Relaxed crystal structures

Fe2NiP6 (Pnnm), relaxed in PBE:
{"group": "Pnnm", "cell": {"a": 4.87, "b": 5.613, "c": 8.635}, "sites": [["Ni", "2a", 0, 0, 0], ["Fe", "4e", 0, 0, 0.3436], ["P", "4g", 0.1748, 0.3734, 0], ["P", "8h", 0.1748, 0.3679, 0.3304]]}

Mn2NiP6 (Pnnm), relaxed in PBE:
{"group": "Pnnm", "cell": {"a": 5.021, "b": 5.716, "c": 8.249}, "sites": [["Ni", "2a", 0, 0, 0], ["Mn", "4e", 0, 0, 0.3308], ["P", "4g", 0.177, 0.3789, 0], ["P", "8h", 0.1648, 0.364, 0.3282]]}

SiP2 (Pa-3), no spin, relaxed in PBE:
{"group": "Pa-3", "cell": {"a": 5.743}, "sites": [["Si", "4a", 0, 0, 0], ["P", "8c", 0.3909, 0.3909, 0.3909]]}

NiB3P5 (Pmma), relaxed in PBE:
{"group": "Pmma", "cell": {"a": 15.374, "b": 3.245, "c": 4.558}, "sites": [["Ni", "2a", 0, 0, 0], ["P", "4j", 0.0423, 0.5, 0.6894], ["P", "4i", 0.1437, 0, 0.2163], ["B", "4j", 0.1487, 0.5, 0.4663], ["B", "2e", 0.25, 0, 0.9652], ["P", "2f", 0.25, 0.5, 0.7186]]}

CoB3P5 (Pmma), no spin, relaxed in PBE:
{"group": "Pmma", "cell": {"a": 15.314, "b": 3.154, "c": 4.612}, "sites": [["Co", "2a", 0, 0, 0], ["P", "4j", 0.0432, 0.5, 0.6879], ["P", "4i", 0.1417, 0, 0.2133], ["B", "4j", 0.1491, 0.5, 0.4689], ["B", "2e", 0.25, 0, 0.9695], ["P", "2f", 0.25, 0.5, 0.7194]]}

Ni2B7P11 (Imm2), relaxed in PBE:
{"group": "Imm2", "cell": {"a": 33.581, "b": 3.253, "c": 4.561}, "sites": [["B", "2a", 0, 0, 0.966], ["P", "2b", 0, 0.5, 0.7171], ["P", "4c", 0.048, 0, 0.218], ["B", "4c", 0.4524, 0, 0.9665], ["B", "4c", 0.0961, 0, 0.9651], ["P", "4c", 0.405, 0, 0.2179], ["P", "4c", 0.1444, 0, 0.2151], ["B", "4c", 0.3584, 0, 0.9645], ["P", "4c", 0.3095, 0, 0.1866], ["Ni", "4c", 0.2077, 0, -0.003], ["P", "4c", 0.2697, 0, 0.807]]}

NiP2 (R-3m), no spin, relaxed in PBE:
{"group": "R-3m", "cell": {"a": 3.56, "c": 12.453}, "sites": [["Ni", "3a", 0, 0, 0], ["P", "6c", 0, 0, 0.4126]]}

CrNiP8 (P-31c), relaxed in PBE:
{"group": "P-31c", "cell": {"a": 6.15, "c": 8.626}, "sites": [["Cr", "2c", "1/3", "2/3", 0.25], ["Ni", "2b", 0, 0, 0], ["P", "4f", "1/3", "2/3", 0.5289], ["P", "12i", 0.3224, 0.2848, 0.1543]]}

NiSi2P3 (Imm2), relaxed in PBE:
{"group": "Imm2", "cell": {"a": 3.537, "b": 11.159, "c": 5.321}, "sites": [["Ni", "2a", 0, 0, 0], ["Si", "4d", 0, 0.335, 0.99], ["P", "2b", 0, 0.5, 0.7412], ["P", "4d", 0, 0.1617, 0.7592]]}
